Relaxed structures from a DFT study of atomic H adsorbed on hydroxylated bixbyite Y2O3(111), with 3.1 bridging OH per nm²

They can include metastable forms and reference structures, such as a clean host or a free molecule. Learned potentials proposed many of the starting structures, and made any amorphous part.

A slab (H13O78Y48, net moment 1 μB), relaxed in r2SCAN+rVV10 with the first 49 atoms held:
139
Lattice="14.9658 0 0 -7.4829 12.9608 0 0 0 28" pbc="T T F"
H -1.825 3.313 5.002
H 5.525 9.718 5.001
H -3.696 12.884 5
H 0.259 6.599 5.153
H -1.896 9.438 5.152
H 1.629 9.884 5.155
O -1.912 3.443 5.949
O 5.454 9.578 5.948
O -3.539 12.895 5.947
O 0.044 6.606 6.089
O -1.782 9.615 6.089
O 1.737 9.692 6.09
O 3.625 6.319 6.573
O -3.821 6.657 6.573
O 0.195 12.936 6.573
O 10.947 0.073 6.771
O 9.253 3.142 6.771
O 2.075 3.438 6.77
O 5.58 3.372 6.772
O 7.615 6.438 6.772
O 9.425 9.44 6.77
Y -1.958 5.545 7.085
Y 3.656 8.487 7.086
Y -1.699 11.879 7.085
Y 3.739 2.058 7.239
Y 7.326 2.067 7.162
Y 11.31 2.204 7.24
Y 9.509 5.306 7.162
Y 5.612 5.577 7.162
Y 7.397 8.688 7.24
Y 1.765 5.472 7.426
Y -0.001 8.637 7.362
Y -3.624 8.691 7.426
Y 1.857 11.748 7.427
Y 0.221 2.395 7.503
Y -5.519 11.567 7.505
Y 5.295 11.95 7.504
O 1.839 0.818 7.775
O 13.335 1.179 7.775
O 7.274 10.954 7.776
O 5.481 0.798 8.087
O 11.531 4.343 8.086
O -0.264 4.528 8.118
O 5.435 7.81 8.087
O 3.69 10.464 8.118
O -3.429 10.92 8.118
O -1.657 7.545 8.301
O 1.773 7.75 8.301
O -0.12 10.617 8.302
O 7.573 2.315 9.298
O 5.706 5.241 9.302
O 9.171 5.411 9.306
O 11.035 1.933 9.475
O 3.641 2.437 9.477
O 7.771 8.582 9.478
O 2.044 5.151 9.643
O 2.004 12.152 9.636
O 0.232 2.153 9.738
O -4.048 8.617 9.653
O -5.733 11.677 9.75
O 5.509 12.075 9.74
Y 2.103 0.947 10.116
Y 13.099 1.345 10.115
Y 7.261 10.661 10.111
Y 5.623 1.337 10.189
Y 10.996 4.199 10.191
Y 5.826 7.41 10.18
Y 0.008 4.335 10.341
Y 7.484 4.306 10.34
Y -3.716 10.79 10.333
Y 3.713 10.801 10.318
Y 9.136 1.22 10.472
Y 3.974 4.435 10.481
Y 1.879 7.286 10.535
Y 9.333 7.304 10.491
Y -2.111 7.688 10.541
Y 0.239 10.944 10.528
O -0.232 6.501 10.923
O 1.979 9.509 10.916
O -1.728 9.908 10.912
O 4.03 0.014 11.01
O 12.934 3.475 11.013
O 5.487 9.464 10.999
O 7.204 0.076 11.169
O 11.27 6.212 11.198
O 3.956 6.687 11.176
O 5.794 3.228 11.386
O 9.275 3.395 11.377
O 7.377 6.313 11.389
O 13.207 0.849 12.35
O 1.645 1.089 12.352
O 7.618 10.902 12.415
O 3.766 11.118 12.55
O 9.561 0.843 12.561
O 0.279 4.15 12.558
O 3.455 4.273 12.577
O 9.335 7.866 12.619
O -4.008 10.631 12.569
O 1.68 7.427 12.82
O -1.9 7.808 12.821
O 0.246 10.692 12.801
Y 5.543 9.937 13.146
Y -1.74 3.167 13.217
Y -0.229 6.301 13.192
Y 2.139 9.595 13.19
Y -1.851 10.018 13.178
Y -3.837 12.909 13.219
Y -7.468 12.954 13.302
Y 3.656 6.404 13.426
Y -3.741 6.581 13.44
Y 0.116 12.919 13.425
Y 9.372 3.027 13.525
Y 5.458 3.316 13.54
Y 7.67 6.476 13.513
Y 11.315 0.162 13.592
Y 1.962 3.097 13.588
Y 9.286 9.764 13.6
O -2.093 5.202 13.844
O -1.915 12.165 13.835
O 7.362 2.202 13.903
O 9.376 5.236 13.892
O 5.738 5.489 13.936
O 4.081 8.551 13.851
O 3.823 1.962 14.086
O 11.373 2.317 14.088
O 7.241 8.655 14.39
O -0.035 2.015 14.561
O 5.742 11.9 14.566
O -5.668 11.984 14.576
O 2.007 5.171 14.718
O 2.02 12.109 14.711
O -4.078 8.572 14.768
H 6.809 8.561 15.246
H -0.255 2.04 15.497
H 5.792 11.729 15.511
H -5.532 12.194 15.504
H 1.819 5.413 15.629
H -3.665 8.657 15.632
H 1.896 11.823 15.621

A slab (H13O78Y48, net moment 1 μB), relaxed in r2SCAN+rVV10 with the first 49 atoms held:
139
Lattice="14.9658 0 0 -7.4829 12.9608 0 0 0 28" pbc="T T F"
H -1.825 3.313 5.002
H 5.525 9.718 5.001
H -3.696 12.884 5
H 0.259 6.599 5.153
H -1.896 9.438 5.152
H 1.629 9.884 5.155
O -1.912 3.443 5.949
O 5.454 9.578 5.948
O -3.539 12.895 5.947
O 0.044 6.606 6.089
O -1.782 9.615 6.089
O 1.737 9.692 6.09
O 3.625 6.319 6.573
O -3.821 6.657 6.573
O 0.195 12.936 6.573
O 10.947 0.073 6.771
O 9.253 3.142 6.771
O 2.075 3.438 6.77
O 5.58 3.372 6.772
O 7.615 6.438 6.772
O 9.425 9.44 6.77
Y -1.958 5.545 7.085
Y 3.656 8.487 7.086
Y -1.699 11.879 7.085
Y 3.739 2.058 7.239
Y 7.326 2.067 7.162
Y 11.31 2.204 7.24
Y 9.509 5.306 7.162
Y 5.612 5.577 7.162
Y 7.397 8.688 7.24
Y 1.765 5.472 7.426
Y -0.001 8.637 7.362
Y -3.624 8.691 7.426
Y 1.857 11.748 7.427
Y 0.221 2.395 7.503
Y -5.519 11.567 7.505
Y 5.295 11.95 7.504
O 1.839 0.818 7.775
O 13.335 1.179 7.775
O 7.274 10.954 7.776
O 5.481 0.798 8.087
O 11.531 4.343 8.086
O -0.264 4.528 8.118
O 5.435 7.81 8.087
O 3.69 10.464 8.118
O -3.429 10.92 8.118
O -1.657 7.545 8.301
O 1.773 7.75 8.301
O -0.12 10.617 8.302
O 7.576 2.31 9.305
O 5.697 5.244 9.307
O 9.163 5.386 9.301
O 11.03 1.923 9.478
O 3.638 2.445 9.474
O 7.77 8.582 9.471
O 2.04 5.171 9.643
O -4.048 8.612 9.636
O 1.996 12.138 9.647
O 0.233 2.163 9.737
O -5.734 11.684 9.736
O 5.503 12.08 9.734
Y 2.101 0.945 10.117
Y 13.097 1.344 10.109
Y 7.255 10.667 10.112
Y 5.618 1.337 10.187
Y 10.99 4.189 10.188
Y 5.832 7.424 10.188
Y 0.008 4.331 10.343
Y -3.736 10.79 10.336
Y 3.735 10.788 10.326
Y 7.481 4.312 10.359
Y 9.135 1.211 10.49
Y 3.972 4.435 10.476
Y 1.878 7.303 10.505
Y 9.332 7.292 10.466
Y -2.131 7.692 10.523
Y 0.23 10.932 10.539
O -0.206 6.527 10.936
O -1.744 9.903 10.911
O 4.024 0.018 11.006
O 12.94 3.475 11.005
O 1.983 9.499 10.968
O 5.495 9.461 11.004
O 7.192 0.069 11.178
O 11.287 6.189 11.162
O 3.919 6.71 11.195
O 5.789 3.221 11.387
O 9.273 3.386 11.392
O 7.375 6.33 11.383
O 1.643 1.115 12.348
O 7.623 10.99 12.348
O 13.19 0.878 12.354
O -4.029 10.643 12.548
O 3.799 11.169 12.523
O 9.542 0.827 12.592
O 0.254 4.159 12.577
O 3.46 4.279 12.565
O 9.443 7.845 12.558
O -1.945 7.795 12.804
O 0.206 10.689 12.809
O 1.603 7.458 12.998
Y -1.761 3.131 13.214
Y -0.405 6.247 13.175
Y 2.208 9.814 13.24
Y 5.641 9.863 13.208
Y -1.929 10.008 13.171
Y -3.867 12.892 13.214
Y 0.014 0.005 13.295
Y 11.151 6.589 13.418
Y 0.08 12.912 13.412
Y 9.356 3.051 13.544
Y 5.462 3.299 13.542
Y 3.782 6.382 13.452
Y 7.648 6.584 13.532
Y 11.337 0.164 13.585
Y 1.976 3.111 13.595
Y 9.181 9.725 13.582
O -2.166 5.168 13.829
O 4.006 8.572 13.81
O 7.355 2.186 13.921
O 9.359 5.258 13.911
O 5.747 5.476 13.915
O -1.942 12.152 13.855
H 1.46 7.542 13.982
O 3.822 1.957 14.076
O 11.353 2.313 14.105
O 7.273 8.676 14.09
O -0.039 2.037 14.566
O 5.75 11.904 14.563
O -5.696 11.982 14.562
O -4.023 8.639 14.725
O 2.061 11.912 14.656
O 2.204 5.149 14.759
H -0.254 2.051 15.502
H 5.854 11.702 15.497
H -5.567 12.166 15.496
H 1.918 5.441 15.63
H 1.941 11.703 15.588
H -3.773 8.655 15.652
